Relaxed structures: amorphous As41Ge18Te27.5Se13.5

A learned potential made each cell by melting and quenching, and set its density. DFT then relaxed only the atoms.

A cell of the glass (As32Ge14Se11Te22), relaxed in r2SCAN-D3:
79
Lattice="13.436 0 0 0 13.436 0 0 0 13.436" pbc="T T T"
Se 8.857 2.409 0.16
As 8.305 6.356 0.281
Ge 7.205 4.123 0.371
As 2.617 11.75 0.381
Ge 2.742 3.908 0.504
Ge 7.007 0.145 0.579
Ge 5.122 11.86 0.712
Se 1.451 0.242 1.182
As 8.74 9.926 1.251
Te 11.391 13.118 1.342
As 10.466 5.866 1.423
Te 11.059 8.986 1.624
As 10.268 3.344 1.863
Ge 8.902 12.369 1.911
Te 13.198 3.539 2.629
Te 6.325 3.744 2.878
Te 5.659 7.203 2.934
Ge 6.068 0.898 3.037
Te 2.507 4.3 3.144
As 3.653 8.902 3.323
Ge 7.438 9.242 3.301
Te 5.477 11.079 3.317
As 9.437 6.217 3.69
Se 3.795 0.766 3.877
As 8.904 3.742 3.916
Se 1.17 11.715 4.272
Te 13.002 7.948 4.518
As 12.217 11.186 4.487
As 9.096 12.432 4.496
As 11.285 0.141 4.551
Se 7.679 0.903 5.094
Te 11.979 3.46 5.108
Ge 11.374 6.038 5.267
As 4.6 6.198 5.355
Se 8.186 8.882 5.585
Ge 4.26 12.541 5.614
As 3.748 8.467 5.741
Ge 1.499 7.567 6.289
As 1.433 10.975 6.538
Te 4.952 2.638 6.602
Te 1.737 4.998 6.73
As 7.157 4.013 6.8
As 6.137 0.337 6.94
Te 0.611 1.535 6.881
As 7.481 10.755 7.012
As 12.456 10.991 7.016
Ge 11.89 13.385 6.951
As 6.279 6.318 7.18
Se 10.501 6.406 7.481
Te 2.396 13.092 7.851
As 10.108 2.896 8.134
Te 5.351 10.156 8.463
Se 1.1 8.202 8.572
Te 9.947 0.316 8.651
Te 9.474 10.231 8.688
Se 4.694 5.83 8.914
Ge 12.044 5.675 9.22
As 1.066 5.868 9.172
Te 7.787 3.444 9.25
Se 11.651 3.414 9.872
As 7.971 7.091 9.985
As 5.619 7.231 10.611
As 0.856 11.67 10.553
As 8.586 9.303 10.925
Ge 6.486 10.574 10.865
As 12.751 0.137 10.998
Te 6.998 13.093 11.244
As 3.019 1.282 11.264
Te 11.418 7.08 11.354
As 9.22 5.618 11.536
As 3.146 12.278 11.452
As 5.534 3.684 12.058
As 11.294 12.045 12.372
Ge 0.924 1.241 12.504
Te 4.095 5.845 12.622
Te 13.234 10.301 12.594
Te 5.169 9.537 12.914
Se 0.5 3.559 12.998
As 4.228 1.962 13.305

A cell of the glass (As34Ge15Se11Te22), relaxed in r2SCAN-D3:
82
Lattice="13.5823 0 0 0 13.5823 0 0 0 13.5823" pbc="T T T"
Te 12.536 5.648 0.052
As 8.774 6.447 0.274
As 12.549 9.235 0.262
As 7.724 10.047 0.501
As 0.504 11.17 0.638
Te 9.379 12.046 1.047
As 10.603 2.969 1.135
As 2.812 4.038 1.12
As 2.592 9.904 1.068
As 6.669 5.442 1.303
Ge 3.863 0.871 1.411
As 1.427 0.611 1.712
As 0.616 2.91 1.713
As 10.424 5.382 1.78
As 3.255 6.438 1.845
As 8.486 1.944 2.029
As 8.596 8.236 2.013
Te 5.189 12.526 2.34
Se 4.384 2.917 2.528
Se 11.776 9.167 2.542
Se 6.412 7.429 2.655
Ge 13.047 11.172 2.913
Te 7.841 4.152 3.318
Se 1.371 7.007 3.254
Ge 2.262 9.228 3.431
Te 11.738 13.374 3.477
Te 4.602 9.279 4.514
Se 7.965 10.711 4.624
Se 0.904 10.667 4.727
Te 4.197 5.01 5.108
Te 10.23 6.805 5.328
As 13.477 4.541 5.479
Ge 10.102 9.861 5.473
Se 0.998 2.393 5.585
Ge 12.643 0.829 5.736
Se 6.611 0.412 6.014
As 4.253 0.904 6.022
Te 10.447 2.233 6.106
As 4.091 11.16 6.223
Ge 6.565 11.614 6.371
Te 6.857 7.494 6.589
Ge 4.81 3.194 6.83
As 1.493 5.811 6.944
As 4.294 6.971 6.892
Ge 11.968 3.939 7.292
Se 7.093 3.36 7.494
Te 13.108 12.528 7.48
As 0.767 8.061 7.612
As 10.774 6.1 7.751
Te 9.322 9.558 8.053
As 11.956 8.255 8.212
Ge 6.896 5.588 8.321
Te 3.131 0.496 8.396
Te 3.828 10.033 8.597
Te 9.027 13.361 8.579
As 7.416 11.318 8.684
Ge 11.027 11.688 8.929
Ge 1.475 4.511 9.01
As 3.805 3.686 9.12
As 4.651 6.03 9.227
Te 13.103 2.815 9.328
Ge 4.805 12.36 9.588
Te 9.088 5.694 9.752
As 1.233 8.261 10.062
As 12.349 8.429 10.614
As 12.296 5.922 11.026
As 1.196 5.954 10.975
Te 12.377 12.31 11.375
Se 10.519 1.335 11.601
Te 8.908 9.47 11.783
Te 3.168 12.669 11.793
Te 3.656 3.587 12.05
Se 6.794 0.791 12.202
Te 4.837 7.96 12.422
As 9.612 3.353 12.513
Ge 4.486 1.168 12.66
Ge 10.851 10.797 12.887
As 0.562 1.644 13.202
As 11.885 0.58 13.438
As 2.495 7.728 13.412
As 7.398 2.71 13.503
Ge 4.819 10.954 13.562

A cell of the glass (As32Ge14Se11Te22), relaxed in r2SCAN-D3:
79
Lattice="13.436 0 0 0 13.436 0 0 0 13.436" pbc="T T T"
As 8.843 12.001 0.191
As 1.895 7.098 0.421
As 9.577 9.615 0.369
As 3.721 12.469 0.511
Te 12.168 0.899 0.615
Se 4.344 6.42 0.551
Te 8.242 5.252 1.056
Se 5.836 9.519 1.392
Ge 7.004 11.526 1.784
As 10.164 3.741 2.046
As 1.095 11.114 2.022
As 10.262 13.113 1.963
Te 5.5 0.161 2.151
Se 2.203 1.512 2.29
As 8.756 1.689 2.45
As 12.524 7.68 2.584
Te 12.15 10.295 2.893
As 0.591 13.32 3.058
As 7.548 5.681 3.549
Te 6.017 3.556 3.697
Te 2.699 4.481 3.777
Te 10.266 7.408 3.79
As 2.518 8.846 3.941
As 3.597 11.11 4.041
Te 4.911 7.678 4.108
Te 8.284 11.123 4.098
As 9.751 4.73 4.323
As 0.21 5.226 4.258
Se 1.935 12.552 5.016
Te 9.282 1.553 5.074
Te 12.724 3.056 5.406
Ge 7.156 13.401 5.379
As 3.658 5.963 5.676
Ge 5.484 4.339 6.117
As 7.022 9.988 6.195
Ge 0.543 6.672 6.318
As 1.658 8.925 6.262
Ge 4.62 10.659 6.269
Te 11.424 7.391 7.032
Se 7.323 5.418 7.21
Te 10.423 10.214 7.166
Ge 12.962 11.409 7.172
As 3.868 8.515 7.28
Te 4.814 2.167 7.41
Te 7.973 11.985 7.642
Ge 13.07 3.734 7.893
Te 11.794 0.293 8.058
Se 1.375 5.318 8.088
Te 3.673 12.127 8.24
Se 8.595 1.841 8.679
As 0.495 1.623 8.763
As 10.98 4.541 8.93
Ge 6.624 4.71 9.399
As 3.907 9.759 9.409
As 6.33 2.248 9.529
Ge 0.236 10.714 9.626
As 11.544 6.883 9.714
As 9.016 7.353 9.804
Te 4.438 5.971 9.897
As 1.774 8.793 10.161
Se 11.507 9.998 10.426
Ge 9.546 2.008 10.87
Se 8.329 5.353 10.965
As 13.378 2.231 11.083
As 11.344 3.632 11.148
As 0.932 12.406 11.3
As 12.171 0.131 11.493
Te 8.323 9.34 11.452
Se 4.937 11.947 11.981
Ge 3.78 4.959 12.23
Se 1.426 5.351 12.285
Ge 5.141 9.454 12.402
As 2.338 9.197 12.528
Te 8.015 1.816 12.775
Te 4.557 2.523 12.756
Ge 11.815 9.669 12.75
Ge 0.55 10.808 13.09
As 2.412 1.075 13.35
Te 12.143 7.117 13.339

A cell of the glass (As34Ge15Se11Te22), relaxed in r2SCAN-D3:
82
Lattice="13.5823 0 0 0 13.5823 0 0 0 13.5823" pbc="T T T"
Te 9.704 1.691 0.226
Se 5.073 1.457 0.292
Te 13.279 12.265 0.454
Ge 6.955 10.187 0.618
As 4.794 3.838 0.659
Te 3.156 9.632 1.021
Ge 2.444 3.358 1.128
Ge 9.149 12.87 1.164
Se 11.723 6.919 1.494
As 10.896 9.139 1.503
Se 1.405 5.452 1.553
Ge 7.667 8.106 1.835
Te 6.769 12.311 2.127
Te 13.063 10.364 2.475
Te 5.269 7.059 2.55
Te 8.932 4.135 2.735
As 2.11 1.553 2.829
Se 12.593 0.583 3.145
Te 5.287 4.14 3.249
As 11.447 3.934 3.315
As 9.286 9.156 3.428
Ge 10.469 13.102 3.359
Te 4.566 1.255 3.739
Ge 11.781 6.293 3.773
Te 2.351 11.843 4.224
As 1.268 3.251 4.388
Ge 2.743 9.23 4.713
Te 8.833 0.979 4.838
Te 8.309 5.592 5.005
As 0.365 6.269 4.96
As 5.42 7.859 5.032
As 10.069 7.489 5.083
Te 10.965 11.162 5.057
Ge 13.03 1.782 5.18
As 11.236 3.381 5.717
Se 6.675 11.542 5.722
Te 0.297 8.72 5.931
Ge 8.894 12.334 6.226
Te 4.058 6.085 6.29
As 4.099 1.324 6.373
Ge 2.348 13.086 6.48
As 2.172 2.882 6.667
Se 12.762 5.031 6.715
As 3.718 9.71 7.162
As 0.538 1.002 7.259
Se 7.61 8.437 7.515
Ge 6.109 10.296 7.642
As 7.234 4.426 8.214
Ge 12.401 12.134 8.249
As 3.405 7.562 8.317
As 2.306 11.389 8.316
As 8.2 2.115 8.548
Te 11.612 9.563 8.692
Te 9.627 12.387 8.718
As 9.176 5.688 9.05
Te 3.971 1.538 9.577
Se 0.811 6.045 9.616
As 10.346 2.567 9.771
As 8.107 7.797 9.822
Te 6.378 11.62 9.832
Ge 3.908 12.504 9.83
Ge 13.414 8.233 10.009
As 5.763 4.543 10.152
As 5.74 7.013 10.243
Se 13.086 12.923 10.527
As 7.223 1.435 10.742
As 9.566 4.445 11.133
As 1.404 9.686 11.216
As 9.549 0.771 11.315
As 13.453 5.379 11.747
Te 11.699 7.367 11.743
As 7.317 3.653 11.848
As 12.823 10.92 11.791
Se 3.167 12.441 12.112
Ge 3.398 1.216 12.153
Se 1.465 2.467 12.698
As 5.438 7.147 12.722
As 5.006 9.62 12.714
Te 8.985 11.12 12.775
As 1.922 6.236 12.887
Te 8.011 6.823 13.182
As 1.091 8.523 13.381

A cell of the glass (As32Ge14Se10Te22), relaxed in r2SCAN-D3:
78
Lattice="13.375 0 0 0 13.375 0 0 0 13.375" pbc="T T T"
As 4.173 10.817 0.004
Te 10.515 3.265 0.155
As 8.558 1.448 0.362
Se 6.688 2.938 0.407
As 4.417 7.117 0.421
As 2.252 1.863 0.784
As 10.598 9.435 1.424
As 3.057 5.435 1.601
Se 12.482 13.2 1.572
Te 12.547 5.669 1.714
Ge 12.625 10.805 1.748
Te 8.803 11.262 1.81
Te 4.378 9.239 2.074
Te 3.508 0.148 2.23
As 1.327 6.989 2.502
Te 8.403 5.592 3.232
As 7.961 8.319 3.233
Te 4.827 5.593 3.528
Ge 10.918 6.373 3.677
Ge 4.449 2.219 3.76
Te 0.092 2.587 3.839
As 10.349 8.802 3.796
Te 7.123 1.598 3.923
Te 0.244 10.118 4.074
As 1.243 6.374 4.879
As 1.97 3.982 5.048
As 3.54 7.36 5.037
As 2.753 12.652 5.059
Te 9.859 12.651 5.109
Ge 0.6 0.508 5.371
Se 7.076 8.703 5.425
Ge 12.37 11.972 5.459
As 6.252 13.05 5.451
Ge 7.666 4.524 5.681
As 11.548 5.288 5.848
As 4.202 0.974 6.026
Se 9.907 3.588 5.975
Ge 8.097 6.907 6.702
Te 4.389 5.831 6.992
Te 10.664 7.386 7.15
Te 2.583 10.933 7.101
Ge 1.361 3.658 7.459
Ge 7.248 0.094 7.68
Te 13.324 1.47 7.71
Se 12.383 11.035 7.666
As 9.713 13.205 7.735
As 9.963 10.706 7.818
Se 6.751 2.395 8.348
Te 0.827 7.546 8.552
As 13.189 5.166 8.683
As 3.348 3.185 8.79
As 3.43 7.29 8.93
Se 7.106 7.504 8.856
As 3.582 12.469 8.973
Te 6.098 11.644 9.178
As 10.037 4.181 9.453
Se 10.261 9.961 10.149
As 1.895 1.957 10.266
Ge 8.081 2.927 10.278
Ge 8.845 7.994 10.37
As 2.293 10.858 10.39
Te 3.454 5.355 10.695
Te 10.927 0.289 10.926
Ge 11.435 2.882 11.017
As 10.375 6.094 10.975
Te 0.429 4.245 11.168
As 4.13 9.431 11.252
As 8.411 0.693 11.379
Te 3.803 1.723 12.017
As 7.032 4.459 11.964
As 2.665 7.741 12.241
Te 7.508 8.388 12.57
Ge 8.031 11.089 12.568
Ge 1.914 11.739 12.687
As 9.033 5.468 12.967
As 0.533 0.388 13.103
Se 5.917 12.333 13.147
Se 0.514 9.936 13.333

A cell of the glass (As32Ge14Se11Te22), relaxed in r2SCAN-D3:
79
Lattice="13.436 0 0 0 13.436 0 0 0 13.436" pbc="T T T"
Ge 11.1 4.787 0.02
Ge 0.532 2.607 0.263
Ge 6.764 13.176 0.441
Se 13.158 5.938 0.494
Te 5.095 8.266 0.743
Se 8.623 1.14 0.889
Se 1.076 0.414 1.295
As 13.128 9.167 1.403
Te 3.839 4.898 1.59
Te 6.784 4.889 1.643
Ge 3.304 0.877 2.006
Ge 0.773 4.413 2.069
As 9.906 4.642 2.192
Te 1.958 10.394 2.211
As 6.488 11.499 2.269
As 3.105 7.934 2.531
Ge 6.38 2.433 2.634
As 10.778 6.929 2.736
Se 11.949 10.588 2.978
Te 11.615 0.883 3.116
As 11.891 3.505 3.186
Ge 9.005 0.803 3.259
Te 3.635 3.024 3.644
Se 8.369 11.955 3.65
Te 4.385 12.464 3.579
Te 8.685 8.106 3.752
As 4.48 8.79 4.449
As 0.376 10.186 4.543
Se 7.931 2.393 4.598
Te 1.103 6.468 4.551
Ge 12.018 6.418 4.873
Te 5.703 6.537 5.02
As 0.562 12.58 5.21
Se 11.619 4.097 5.458
As 2.722 8.966 6.23
As 9.087 8.366 6.33
As 11.87 11.929 6.317
As 3.92 5.27 6.521
Te 3.844 1.258 6.69
As 11.517 8.018 6.677
As 3.743 11.253 6.993
Te 11.249 0.972 7.076
As 8.854 6.043 7.101
As 1.64 12.453 7.458
As 5.949 4.334 7.601
As 3.735 7.39 7.806
As 5.989 8.285 8.048
Se 7.784 12.466 8.14
Te 1.208 4.448 8.265
As 11.034 6.219 8.338
Te 13.179 10.811 8.302
Ge 2.804 2.418 8.674
As 7.075 6.196 8.828
Ge 9.571 0.404 8.911
As 4.332 11.38 9.419
Te 8.591 2.721 9.556
Ge 4.813 3.476 9.608
Te 9.055 9.482 9.576
As 2.624 8.294 9.877
Ge 6.316 12.912 9.963
As 1.277 1.282 10.229
As 4.969 9.043 10.336
Ge 10.62 7.591 10.397
As 6.403 1.903 10.73
Se 10.806 12.901 10.716
Te 2.215 12.288 10.789
As 0.891 4.825 10.883
Se 12.761 8.337 11.186
Te 4.955 5.467 11.356
Ge 9.279 11.268 11.481
As 2.585 6.521 11.613
As 2.191 2.904 11.851
As 6.922 11.584 11.98
Te 9.344 6.28 12.252
Te 11.632 2.46 12.442
As 12.51 10.302 12.665
Te 3.704 10.396 13.027
Te 4.762 1.299 13.326
Se 10.234 10.296 13.414
